Relaxed structures: C2/m Pt3Si(10-1) on Fm-3m TaN(100)

2 cells of Pt3Si(10-1) on 9 of TaN(100), with [111] along [011]; the film is strained by +2.0% and −3.6% in the plane and +1.2% along its normal. The learned potential PET-MAD placed the film on the substrate, for up to three pairs of terminations. DFT then relaxed up to 6 Å on each side of the interface, with the rest of the substrate held and the rest of the film rigid, and the same atoms of each slab alone.

The interface (54 N, 60 Pt, 20 Si and 54 Ta atoms), relaxed in r2SCAN+rVV10:
188
Lattice="-9.3095 0 0 -3.1032 -9.3095 0 0 0 40.32" pbc="T T F"
N -9.587 -6.307 7.14
N -6.484 -6.307 7.14
N -3.381 -6.307 7.14
N -9.587 -3.204 7.14
N -6.484 -3.204 7.14
N -3.381 -3.204 7.14
N -6.484 -0.101 7.14
N -3.381 -0.101 7.14
N -0.277 -0.101 7.14
Ta -11.14 -7.862 7.501
Ta -8.037 -7.862 7.501
Ta -4.934 -7.862 7.501
Ta -8.037 -4.759 7.501
Ta -4.934 -4.759 7.501
Ta -1.831 -4.759 7.501
Ta -8.037 -1.655 7.501
Ta -4.934 -1.655 7.501
Ta -1.831 -1.655 7.501
Ta -9.547 -6.285 9.426
Ta -6.444 -6.285 9.426
Ta -3.341 -6.285 9.426
Ta -9.547 -3.182 9.426
Ta -6.444 -3.182 9.426
Ta -3.341 -3.182 9.426
Ta -6.444 -0.079 9.426
Ta -3.341 -0.079 9.426
Ta -0.238 -0.079 9.426
N -11.098 -7.833 9.677
N -7.995 -7.833 9.677
N -4.892 -7.833 9.677
N -7.995 -4.73 9.677
N -4.892 -4.73 9.677
N -1.789 -4.73 9.677
N -7.995 -1.627 9.677
N -4.892 -1.627 9.677
N -1.789 -1.627 9.677
N -9.61 -6.299 11.681
N -6.507 -6.299 11.681
N -3.404 -6.299 11.681
N -9.61 -3.196 11.681
N -6.507 -3.196 11.681
N -3.404 -3.196 11.681
N -6.507 -0.093 11.681
N -3.404 -0.093 11.681
N -0.301 -0.093 11.681
Ta -11.154 -7.848 11.892
Ta -8.05 -7.848 11.892
Ta -4.947 -7.848 11.892
Ta -8.05 -4.745 11.892
Ta -4.947 -4.745 11.892
Ta -1.844 -4.745 11.892
Ta -8.05 -1.641 11.892
Ta -4.947 -1.641 11.892
Ta -1.844 -1.641 11.892
Ta -9.478 -9.251 13.914
Ta -9.658 -6.373 13.873
Ta -6.44 -6.319 13.912
Ta -3.488 -3.319 13.89
Ta -6.52 -3.147 13.891
Ta -0.323 -0.259 13.883
Ta -3.367 -0.009 13.923
Ta -3.348 -6.206 13.992
N -8.089 -4.774 13.999
N -1.729 -4.637 14.015
N -11.257 -7.934 14.05
N -4.832 -7.838 14.073
Ta -9.523 -3.046 14.057
N -1.992 -1.721 14.059
N -4.911 -1.602 14.083
N -7.879 -1.498 14.073
N -7.975 -7.751 14.173
N -5.03 -4.773 14.168
N -0.239 -0.067 16.038
N -6.477 -6.291 16.108
N -9.48 -6.225 16.085
N -3.34 -3.206 16.119
Ta -11.125 -7.744 16.212
Ta -1.867 -4.921 16.167
Ta -7.923 -4.605 16.166
N -6.478 -3.018 16.161
Ta -1.814 -1.565 16.234
N -6.497 -0.074 16.171
N -3.424 -0.047 16.213
Ta -4.93 -7.903 16.275
N -3.526 -6.284 16.287
N -9.7 -3.234 16.337
Ta -8.167 -1.66 16.26
Ta -4.867 -1.649 16.307
Ta -8.084 -7.776 16.428
Ta -5.049 -4.658 16.423
N -4.62 -8.305 18.2
N -8.092 -4.653 18.218
N -11.309 -7.901 18.264
Ta -9.579 -6.288 18.313
N -1.963 -4.865 18.315
N -1.894 -1.709 18.28
N -8.052 -1.388 18.285
Ta -3.562 -3.367 18.363
Ta -6.471 -3.159 18.442
N -4.896 -1.414 18.363
Ta -9.49 -9.13 18.497
N -7.641 -7.608 18.453
N -5.211 -4.984 18.513
Ta -9.843 -3.334 18.672
Ta -3.522 -6.355 18.759
Ta -6.346 -9.299 18.943
Ta -0.04 -0.015 19.349
Ta -6.834 -5.924 19.496
Pt -8.414 -2.359 20.532
Pt -5.123 -7.533 20.681
Si -9.686 -7.275 20.657
Si -3.85 -2.619 20.724
Pt -8.977 -5.085 20.96
Pt -6.948 -0.207 21.218
Pt -3.841 -4.937 21.262
Pt -1.586 -3.194 21.296
Pt -2.585 -7.386 21.369
Pt -6 -2.995 21.369
Pt -2.787 -0.735 21.386
Pt -7.717 -8.058 21.609
Pt -6.526 -5.524 22.09
Pt -0.259 -0.583 22.193
Si -11.052 -5.295 22.428
Si -5.055 -0.949 22.499
Si -8.259 -2.619 22.891
Si -5.18 -7.341 23.045
Pt -9.841 -7.284 23.31
Pt -3.632 -2.763 23.341
Pt -8.537 -4.797 23.88
Pt -7.475 -0.594 24.023
Pt -4.466 -5.283 24.06
Pt -1.021 -2.657 24.082
Pt -2.311 -0.168 24.086
Pt -3.113 -7.783 24.154
Pt -7.29 -7.336 24.199
Pt -6.272 -3.15 24.172
Pt -1.851 -5.227 24.801
Pt -4.923 -0.643 24.848
Si -0.265 -0.629 25.25
Si -6.581 -5.276 25.257
Si -9.83 -7.199 25.66
Si -3.615 -2.564 25.684
Pt -5.182 -7.239 26.009
Pt -8.285 -2.584 26.009
Pt -7.804 -7.716 26.844
Pt -2.605 -7.212 26.837
Pt -9.092 -5.195 26.762
Pt -3.894 -4.69 26.753
Pt -1.597 -3.062 26.844
Pt -5.708 -2.557 26.837
Pt -2.885 -0.54 26.762
Pt -6.997 -0.035 26.753
Pt -6.515 -5.171 27.59
Pt -0.308 -0.516 27.59
Si -1.874 -5.189 27.977
Si -4.977 -0.534 27.977
Si -5.144 -7.168 28.341
Si -8.247 -2.514 28.341
Pt -9.85 -7.157 28.784
Pt -3.644 -2.502 28.784
Pt -4.401 -5.125 29.427
Pt -7.504 -0.47 29.427
Pt -5.423 -9.303 29.471
Pt -7.244 -7.2 29.507
Pt -8.526 -4.649 29.471
Pt -1.038 -2.546 29.507
Pt -3.153 -7.65 29.58
Pt -6.256 -2.996 29.58
Pt -1.84 -5.109 30.305
Pt -4.943 -0.454 30.305
Si -6.479 -5.19 30.607
Si -0.273 -0.535 30.607
Si -9.836 -7.083 31.152
Si -3.629 -2.428 31.152
Pt -5.191 -7.089 31.415
Pt -8.294 -2.434 31.415
Pt -10.137 -9.245 32.172
Pt -9.092 -5.037 32.226
Pt -3.93 -4.59 32.172
Pt -2.886 -0.382 32.226
Pt -7.788 -7.535 32.259
Pt -2.607 -7.119 32.322
Pt -1.581 -2.88 32.259
Pt -5.71 -2.464 32.322
Pt -6.537 -5.005 32.814
Pt -0.33 -0.35 32.814
Si -1.882 -5.064 33.189
Si -4.985 -0.41 33.189

The slab of Fm-3m TaN(100) alone (54 N and 54 Ta atoms), relaxed in r2SCAN+rVV10:
108
Lattice="-9.3095 0 0 -3.1032 -9.3095 0 0 0 25.6" pbc="T T F"
N -9.587 -6.307 7.026
N -6.484 -6.307 7.026
N -3.381 -6.307 7.026
N -9.587 -3.204 7.026
N -6.484 -3.204 7.026
N -3.381 -3.204 7.026
N -6.484 -0.101 7.026
N -3.381 -0.101 7.026
N -0.277 -0.101 7.026
Ta -11.14 -7.862 7.388
Ta -8.037 -7.862 7.388
Ta -4.934 -7.862 7.388
Ta -8.037 -4.759 7.388
Ta -4.934 -4.759 7.388
Ta -1.831 -4.759 7.388
Ta -8.037 -1.655 7.388
Ta -4.934 -1.655 7.388
Ta -1.831 -1.655 7.388
Ta -9.547 -6.285 9.313
Ta -6.444 -6.285 9.313
Ta -3.341 -6.285 9.313
Ta -9.547 -3.182 9.313
Ta -6.444 -3.182 9.313
Ta -3.341 -3.182 9.313
Ta -6.444 -0.079 9.313
Ta -3.341 -0.079 9.313
Ta -0.238 -0.079 9.313
N -11.098 -7.833 9.564
N -7.995 -7.833 9.564
N -4.892 -7.833 9.564
N -7.995 -4.73 9.564
N -4.892 -4.73 9.564
N -1.789 -4.73 9.564
N -7.995 -1.627 9.564
N -4.892 -1.627 9.564
N -1.789 -1.627 9.564
N -9.61 -6.299 11.568
N -6.507 -6.299 11.568
N -3.404 -6.299 11.568
N -9.61 -3.196 11.568
N -6.507 -3.196 11.568
N -3.404 -3.196 11.568
N -6.507 -0.093 11.568
N -3.404 -0.093 11.568
N -0.301 -0.093 11.568
Ta -11.154 -7.848 11.779
Ta -8.05 -7.848 11.779
Ta -4.947 -7.848 11.779
Ta -8.05 -4.745 11.779
Ta -4.947 -4.745 11.779
Ta -1.844 -4.745 11.779
Ta -8.05 -1.641 11.779
Ta -4.947 -1.641 11.779
Ta -1.844 -1.641 11.779
Ta -9.297 -9.209 13.747
Ta -6.193 -9.209 13.747
Ta -3.106 -9.196 13.747
Ta -9.31 -6.095 13.747
Ta -6.204 -6.099 13.746
Ta -3.083 -6.107 13.747
Ta -9.289 -3.005 13.747
Ta -6.201 -2.997 13.747
Ta -3.104 -2.991 13.747
N -10.852 -7.661 14.022
N -7.758 -7.657 14.017
N -4.656 -7.648 14.019
N -7.751 -4.554 14.026
N -4.651 -4.558 14.017
N -1.554 -4.544 14.019
N -1.543 -1.457 14.018
N -7.761 -1.444 14.018
N -4.652 -1.447 14.024
N -9.397 -9.285 16.006
N -6.282 -9.271 16.011
N -3.199 -9.275 16.01
N -9.396 -6.168 16.014
N -6.301 -6.184 16.007
N -3.179 -6.17 16.009
N -9.388 -3.074 16.008
N -6.288 -3.061 16.014
N -3.2 -3.076 16.009
Ta -10.942 -7.726 16.228
Ta -7.852 -7.726 16.224
Ta -4.737 -7.708 16.227
Ta -7.831 -4.619 16.232
Ta -4.749 -4.628 16.223
Ta -1.638 -4.607 16.226
Ta -7.851 -1.509 16.224
Ta -4.731 -1.508 16.231
Ta -1.637 -1.525 16.224
Ta -9.287 -9.192 18.145
Ta -6.191 -9.191 18.145
Ta -3.084 -9.191 18.145
Ta -9.296 -6.084 18.147
Ta -6.189 -6.082 18.146
Ta -3.083 -6.095 18.145
Ta -9.29 -2.992 18.145
Ta -6.194 -2.982 18.147
Ta -3.086 -2.982 18.146
N -10.854 -7.649 18.539
N -7.755 -7.646 18.532
N -4.654 -7.649 18.535
N -7.753 -4.545 18.546
N -4.649 -4.544 18.53
N -1.552 -4.546 18.537
N -7.757 -1.442 18.534
N -4.651 -1.443 18.542
N -1.545 -1.441 18.532

The strained slab of C2/m Pt3Si(10-1) alone (60 Pt and 20 Si atoms), relaxed in r2SCAN+rVV10:
80
Lattice="-9.3095 0 0 -3.1032 -9.3095 0 0 0 25.92" pbc="T T F"
Si -9.743 -7.438 6.549
Si -3.537 -2.784 6.549
Pt -5.115 -7.449 6.99
Pt -8.218 -2.794 6.99
Pt -9.015 -5.375 7.443
Pt -2.809 -0.721 7.443
Pt -2.535 -7.478 7.527
Pt -3.837 -4.979 7.5
Pt -5.638 -2.823 7.527
Pt -6.941 -0.324 7.5
Pt -7.703 -7.896 7.595
Pt -1.497 -3.241 7.595
Pt -6.454 -5.39 8.357
Pt -0.247 -0.736 8.357
Si -11.097 -5.413 8.589
Si -4.891 -0.759 8.589
Si -5.161 -7.283 9.206
Si -8.264 -2.628 9.206
Pt -9.799 -7.371 9.462
Pt -3.592 -2.716 9.462
Pt -4.384 -5.259 10.246
Pt -8.498 -4.821 10.196
Pt -7.487 -0.605 10.246
Pt -2.292 -0.166 10.196
Pt -3.114 -7.817 10.299
Pt -7.257 -7.354 10.331
Pt -6.217 -3.162 10.299
Pt -1.051 -2.699 10.331
Pt -1.8 -5.309 10.967
Pt -4.903 -0.654 10.967
Si -6.493 -5.302 11.411
Si -0.287 -0.647 11.411
Si -9.791 -7.262 11.798
Si -3.585 -2.607 11.798
Pt -5.148 -7.284 12.169
Pt -8.251 -2.629 12.169
Pt -9.058 -5.24 12.923
Pt -3.86 -4.735 12.914
Pt -2.852 -0.585 12.923
Pt -6.963 -0.08 12.914
Pt -7.77 -7.762 13.005
Pt -2.572 -7.257 12.998
Pt -1.564 -3.107 13.005
Pt -5.675 -2.602 12.998
Pt -6.481 -5.216 13.75
Pt -0.275 -0.562 13.75
Si -1.84 -5.234 14.137
Si -4.944 -0.579 14.137
Si -5.11 -7.213 14.501
Si -8.213 -2.559 14.501
Pt -9.817 -7.202 14.944
Pt -3.61 -2.547 14.944
Pt -4.367 -5.17 15.588
Pt -8.493 -4.694 15.632
Pt -7.47 -0.515 15.588
Pt -2.286 -0.039 15.632
Pt -3.12 -7.695 15.741
Pt -7.21 -7.245 15.667
Pt -6.223 -3.041 15.741
Pt -1.004 -2.591 15.667
Pt -1.806 -5.154 16.466
Pt -4.909 -0.499 16.466
Si -6.445 -5.235 16.767
Si -0.239 -0.58 16.767
Si -9.802 -7.128 17.313
Si -3.596 -2.473 17.313
Pt -5.158 -7.134 17.575
Pt -8.261 -2.479 17.575
Pt -10.103 -9.29 18.333
Pt -3.897 -4.635 18.333
Pt -7.754 -7.58 18.419
Pt -9.059 -5.082 18.387
Pt -1.548 -2.925 18.419
Pt -2.852 -0.427 18.387
Pt -2.573 -7.164 18.483
Pt -5.676 -2.509 18.483
Pt -6.503 -5.05 18.975
Pt -0.297 -0.395 18.975
Si -1.848 -5.109 19.349
Si -4.951 -0.455 19.349
